Relaxed structures: Fm-3m NaF(100) on I-42d MgGeP2(110)

8 cells of NaF(100) on 2 of MgGeP2(110), with [01-1] along [1-11]; the film is strained by +3.9% and +0.2% in the plane and −0.5% along its normal. The learned potential PET-MAD placed the film on the substrate, for up to three pairs of terminations. DFT then relaxed up to 6 Å on each side of the interface, with the rest of the substrate held and the rest of the film rigid, and the same atoms of each slab alone.

The interface (64 F, 18 Ge, 18 Mg, 64 Na and 36 P atoms), relaxed in r2SCAN+rVV10:
200
Lattice="6.6733 0 0 3.221 12.8923 0 0 0 50.4" pbc="T T F"
P 4.838 3.839 7.458
P 3.112 10.285 7.458
P 2.571 0.843 7.83
P 7.518 7.289 7.83
Mg 5.187 6.226 8.135
Mg 3.461 12.672 8.135
Ge 2.943 3.086 8.261
Ge 7.89 9.532 8.261
P 1.49 4.101 9.714
P 6.437 10.548 9.714
Mg 5.795 3.228 9.768
Ge 1.638 6.43 9.846
Mg 4.069 9.674 9.768
Ge 6.585 12.876 9.846
P 5.569 0.72 10.031
P 3.842 7.166 10.031
P 2.239 0.699 11.774
P 7.186 7.145 11.774
Mg 2.468 3.22 11.917
Ge 4.971 6.443 11.928
Mg 7.415 9.666 11.917
Ge 3.245 12.889 11.928
P 4.855 4.115 11.999
P 3.129 10.561 11.999
P 5.698 0.903 13.82
P 3.972 7.349 13.82
Mg 3.337 0 13.942
Ge 5.81 3.223 13.942
Mg 1.611 6.446 13.942
Ge 4.084 9.669 13.942
P 1.349 3.932 14.065
P 6.296 10.378 14.065
P 4.686 3.932 15.851
P 2.96 10.378 15.851
Mg 0 0 15.974
Ge 2.474 3.223 15.974
Mg 4.947 6.446 15.974
Ge 7.421 9.669 15.974
P 2.361 0.903 16.096
P 7.309 7.349 16.096
P 1.498 4.126 17.882
P 6.445 10.572 17.882
Ge 3.337 0 18.005
Mg 5.81 3.223 18.005
Ge 1.611 6.446 18.005
Mg 4.084 9.669 18.005
P 5.549 0.709 18.127
P 3.823 7.155 18.127
P 2.193 0.703 19.922
P 7.164 7.165 19.912
Mg 2.457 3.231 20.032
Ge 4.953 6.441 20.045
Mg 7.431 9.693 20.034
Ge 9.875 12.867 20.044
P 4.822 4.122 20.138
P 3.135 10.542 20.168
P 5.658 0.881 21.944
Ge 5.779 3.199 22.048
Mg 1.663 6.488 22.05
P 4.05 7.313 22.005
Mg 3.265 0.062 22.125
Ge 4.128 9.642 22.085
P 1.302 3.988 22.21
P 6.327 10.427 22.248
Ge 2.657 2.81 23.6
Ge 7.712 9.251 23.624
P 4.73 3.733 24.04
P 3.072 10.235 24.061
Mg 5.1 6.366 24.185
Mg 9.718 12.875 24.185
P 7.53 7.198 24.332
P 2.302 0.799 24.375
F 5.801 0.122 25.993
F 4.851 6.541 26.111
Na 3.362 8.233 26.726
Na 3.637 1.787 26.827
Na 7.09 1.752 26.936
Na 6.985 4.864 26.929
Na 6.756 11.326 26.884
F 1.967 3.345 27.049
Na 3.527 4.913 26.973
Na 6.921 8.203 26.985
Na 3.612 11.283 26.973
F 5.207 9.68 27.07
F 8.465 9.876 27.097
F 1.993 0.026 27.202
F 5.322 3.33 27.164
F 1.851 6.508 27.197
Na 1.979 0.095 29.341
F 3.664 1.679 29.271
F 6.944 1.68 29.291
Na 1.945 3.318 29.277
Na 5.277 3.317 29.324
F 3.611 4.951 29.305
F 6.88 4.965 29.292
Na 1.898 6.547 29.34
F 3.563 8.142 29.281
F 6.843 8.13 29.298
Na 5.196 9.77 29.28
Na 8.537 9.751 29.294
F 3.493 11.395 29.299
F 6.9 11.399 29.286
Na 5.31 0.093 29.374
Na 5.208 6.557 29.364
F 1.963 0.098 31.596
F 5.298 0.098 31.603
Na 3.616 1.711 31.572
Na 6.955 1.711 31.578
F 1.933 3.319 31.567
F 5.269 3.318 31.594
Na 3.582 4.93 31.581
Na 6.918 4.933 31.573
F 1.898 6.545 31.597
F 5.231 6.546 31.602
Na 3.55 8.162 31.571
Na 6.885 8.158 31.578
F 5.206 9.772 31.576
F 8.541 9.762 31.581
Na 3.526 11.372 31.578
Na 6.864 11.372 31.573
Na 1.958 0.098 33.857
Na 5.295 0.098 33.857
F 3.612 1.709 33.857
F 6.949 1.709 33.857
Na 1.929 3.321 33.857
Na 5.266 3.321 33.857
F 3.583 4.932 33.857
F 6.92 4.932 33.857
Na 1.901 6.544 33.857
Na 5.237 6.544 33.857
F 3.554 8.155 33.857
F 6.891 8.155 33.857
Na 5.208 9.767 33.857
Na 8.545 9.767 33.857
F 3.526 11.378 33.857
F 6.862 11.378 33.857
F 1.958 0.098 36.118
F 5.295 0.098 36.118
Na 3.612 1.709 36.118
Na 6.949 1.709 36.118
F 1.929 3.321 36.118
F 5.266 3.321 36.118
Na 3.583 4.932 36.118
Na 6.92 4.932 36.118
F 1.901 6.544 36.118
F 5.237 6.544 36.118
Na 3.554 8.155 36.118
Na 6.891 8.155 36.118
F 5.208 9.767 36.118
F 8.545 9.767 36.118
Na 3.526 11.378 36.118
Na 6.862 11.378 36.118
Na 1.958 0.098 38.38
Na 5.295 0.098 38.38
F 3.612 1.709 38.38
F 6.949 1.709 38.38
Na 1.929 3.321 38.38
Na 5.266 3.321 38.38
F 3.583 4.932 38.38
F 6.92 4.932 38.38
Na 1.901 6.544 38.38
Na 5.237 6.544 38.38
F 3.554 8.155 38.38
F 6.891 8.155 38.38
Na 5.208 9.767 38.38
Na 8.545 9.767 38.38
F 3.526 11.378 38.38
F 6.862 11.378 38.38
F 1.965 0.101 40.654
F 5.301 0.101 40.654
Na 3.618 1.712 40.658
Na 6.955 1.712 40.658
F 1.936 3.324 40.654
F 5.273 3.324 40.654
Na 3.589 4.935 40.658
Na 6.926 4.935 40.658
F 1.907 6.547 40.654
F 5.244 6.547 40.654
Na 3.56 8.158 40.658
Na 6.897 8.158 40.658
F 5.215 9.771 40.654
F 8.551 9.771 40.654
Na 3.531 11.381 40.658
Na 6.868 11.381 40.658
Na 1.959 0.095 42.918
Na 5.295 0.095 42.918
Na 1.93 3.318 42.918
Na 5.266 3.318 42.918
Na 1.901 6.541 42.918
Na 5.238 6.541 42.918
Na 5.209 9.764 42.918
Na 8.545 9.764 42.918
F 3.614 1.707 42.95
F 6.951 1.707 42.95
F 3.586 4.931 42.95
F 6.922 4.931 42.95
F 3.557 8.154 42.95
F 6.893 8.154 42.95
F 3.528 11.377 42.95
F 6.864 11.377 42.95

The strained slab of Fm-3m NaF(100) alone (64 F and 64 Na atoms), relaxed in r2SCAN+rVV10:
128
Lattice="6.6733 0 0 3.221 12.8923 0 0 0 30.24" pbc="T T F"
F 1.924 3.316 7.149
F 5.261 3.318 7.15
F 8.542 9.763 7.15
F 1.956 0.092 7.152
F 5.293 0.094 7.152
Na 3.608 1.705 7.183
Na 6.945 1.706 7.182
Na 3.579 4.928 7.183
Na 6.915 4.927 7.183
F 1.899 6.54 7.151
F 5.234 6.54 7.15
Na 3.55 8.152 7.181
Na 6.886 8.152 7.185
F 5.205 9.763 7.152
Na 3.521 11.375 7.183
Na 6.859 11.373 7.186
Na 1.953 0.096 9.444
Na 5.29 0.096 9.445
F 3.608 1.709 9.449
F 6.946 1.71 9.448
Na 1.923 3.319 9.444
Na 5.26 3.319 9.445
F 3.579 4.931 9.45
F 6.916 4.931 9.448
Na 1.893 6.544 9.441
Na 5.231 6.541 9.444
F 3.55 8.155 9.449
F 6.888 8.155 9.45
Na 5.201 9.765 9.446
Na 8.54 9.767 9.445
F 3.521 11.378 9.45
F 6.858 11.378 9.45
F 1.956 0.099 11.723
F 5.294 0.101 11.722
Na 3.608 1.711 11.724
Na 6.944 1.71 11.723
F 1.926 3.322 11.723
F 5.263 3.323 11.723
Na 3.579 4.933 11.724
Na 6.915 4.934 11.722
F 1.898 6.546 11.722
F 5.234 6.545 11.723
Na 3.551 8.155 11.724
Na 6.887 8.157 11.724
F 5.206 9.768 11.724
F 8.543 9.77 11.723
Na 3.522 11.381 11.724
Na 6.858 11.379 11.724
Na 1.954 0.101 13.998
Na 5.291 0.101 13.998
F 3.608 1.712 13.998
F 6.945 1.712 13.998
Na 1.925 3.324 13.998
Na 5.262 3.324 13.998
F 3.579 4.936 13.998
F 6.916 4.936 13.998
Na 1.896 6.547 13.998
Na 5.233 6.547 13.998
F 3.55 8.159 13.998
F 6.887 8.159 13.998
Na 5.204 9.77 13.998
Na 8.541 9.77 13.998
F 3.521 11.382 13.998
F 6.858 11.382 13.998
F 1.954 0.101 16.259
F 5.291 0.101 16.259
Na 3.608 1.712 16.259
Na 6.945 1.712 16.259
F 1.925 3.324 16.259
F 5.262 3.324 16.259
Na 3.579 4.936 16.259
Na 6.916 4.936 16.259
F 1.896 6.547 16.259
F 5.233 6.547 16.259
Na 3.55 8.159 16.259
Na 6.887 8.159 16.259
F 5.204 9.77 16.259
F 8.541 9.77 16.259
Na 3.521 11.382 16.259
Na 6.858 11.382 16.259
Na 1.954 0.101 18.521
Na 5.291 0.101 18.521
F 3.608 1.712 18.521
F 6.945 1.712 18.521
Na 1.925 3.324 18.521
Na 5.262 3.324 18.521
F 3.579 4.936 18.521
F 6.916 4.936 18.521
Na 1.896 6.547 18.521
Na 5.233 6.547 18.521
F 3.55 8.159 18.521
F 6.887 8.159 18.521
Na 5.204 9.77 18.521
Na 8.541 9.77 18.521
F 3.521 11.382 18.521
F 6.858 11.382 18.521
F 1.961 0.105 20.795
F 5.297 0.105 20.795
Na 3.614 1.716 20.799
Na 6.95 1.716 20.799
F 1.932 3.328 20.795
F 5.268 3.328 20.795
Na 3.585 4.939 20.799
Na 6.922 4.939 20.799
F 1.903 6.551 20.795
F 5.24 6.551 20.795
Na 3.556 8.162 20.799
Na 6.893 8.162 20.799
F 5.211 9.774 20.795
F 8.547 9.774 20.795
Na 3.527 11.385 20.799
Na 6.864 11.385 20.799
Na 1.955 0.099 23.059
Na 5.291 0.099 23.059
F 3.61 1.711 23.091
F 6.947 1.711 23.091
Na 1.926 3.322 23.059
Na 5.262 3.322 23.059
F 3.581 4.934 23.091
F 6.918 4.934 23.091
Na 1.897 6.545 23.059
Na 5.234 6.545 23.059
F 3.553 8.157 23.091
F 6.889 8.157 23.091
Na 5.205 9.768 23.059
Na 8.541 9.768 23.059
F 3.524 11.38 23.091
F 6.86 11.38 23.091
